Relaxed crystal structures

BaNiS2 (P4/nmm), relaxed in PBEsol:
{"group": "P4/nmm", "origin": 2, "cell": {"a": 4.338, "c": 8.76}, "sites": [["Ba", "2c", 0.25, 0.25, 0.1999], ["Ni", "2c", 0.25, 0.25, 0.5866], ["S", "2c", 0.25, 0.25, 0.8449], ["S", "2b", 0.75, 0.25, 0.5]]}

KCo4S4 (I4/mmm), relaxed in r2SCAN:
{"group": "I4/mmm", "cell": {"a": 3.682, "c": 24.74}, "sites": [["K", "2a", 0, 0, 0], ["Co", "8g", 0, 0.5, 0.1397], ["S", "4e", 0, 0, 0.4201], ["S", "4e", 0, 0, 0.1929]]}

Li8Co3S8 (R3m), relaxed in r2SCAN:
{"group": "R3m", "cell": {"a": 7.764, "c": 19.532}, "sites": [["Li", "3a", 0, 0, 0.127], ["Li", "3a", 0, 0, 0.8807], ["Li", "9b", 0.8209, 0.1791, 0.0519], ["Li", "9b", 0.17, 0.83, 0.973], ["Co", "9b", 0.8395, 0.1605, 0.5499], ["S", "3a", 0, 0, 0.0087], ["S", "3a", 0, 0, 0.516], ["S", "9b", 0.5084, 0.4916, 0.5128], ["S", "9b", 0.8408, 0.1592, 0.6627]]}

Li2CoS2 (F-43m), relaxed in r2SCAN:
{"group": "F-43m", "cell": {"a": 11.04}, "sites": [["Li", "16e", 0.121, 0.121, 0.121], ["Li", "16e", 0.866, 0.866, 0.866], ["Co", "16e", 0.3773, 0.3773, 0.3773], ["S", "4a", 0, 0, 0], ["S", "4b", 0.5, 0.5, 0.5], ["S", "24g", 0.4904, 0.25, 0.25]]}

Li2CoS2 (Cm), relaxed in r2SCAN:
{"group": "Cm", "cell": {"a": 17.474, "b": 3.86, "c": 13.356, "beta": 129.7}, "sites": [["Li", "2a", 0.219, 0, 0.906], ["Li", "2a", 0.4539, 0, 0.6896], ["Li", "2a", 0.0741, 0, 0.5275], ["Li", "2a", 0.6659, 0, 0.3429], ["Li", "2a", 0.3105, 0, 0.27], ["Li", "2a", 0.6421, 0, 0.7148], ["Li", "2a", 0.248, 0, 0.5654], ["Li", "2a", 0.8799, 0, 0.4604], ["Co", "2a", 0.5676, 0, -0.0002], ["Co", "2a", 0.8361, 0, 0.7733], ["Co", "2a", 0.5009, 0, 0.3334], ["Co", "2a", 0.7711, 0, 0.097], ["S", "2a", -0.0143, 0, -0.0314], ["S", "2a", 0.6273, 0, 0.8828], ["S", "2a", 0.2412, 0, 0.7418], ["S", "2a", 0.8405, 0, 0.6005], ["S", "2a", 0.4784, 0, 0.4917], ["S", "2a", 0.0852, 0, 0.3601], ["S", "2a", 0.7198, 0, 0.2185], ["S", "2a", 0.3551, 0, 0.1316]]}

Ni4Hf4S11 (P-3m1), relaxed in r2SCAN:
{"group": "P-3m1", "cell": {"a": 3.635, "c": 33.784}, "sites": [["Hf", "2c", 0, 0, 0.2273], ["Hf", "2c", 0, 0, 0.4091], ["Ni", "2d", "1/3", "2/3", 0.0241], ["Ni", "2c", 0, 0, 0.0702], ["S", "1a", 0, 0, 0], ["S", "2d", "1/3", "2/3", 0.0889], ["S", "2d", "1/3", "2/3", 0.8153], ["S", "2d", "1/3", "2/3", 0.2699], ["S", "2d", "1/3", "2/3", 0.6335], ["S", "2d", "1/3", "2/3", 0.4517]]}
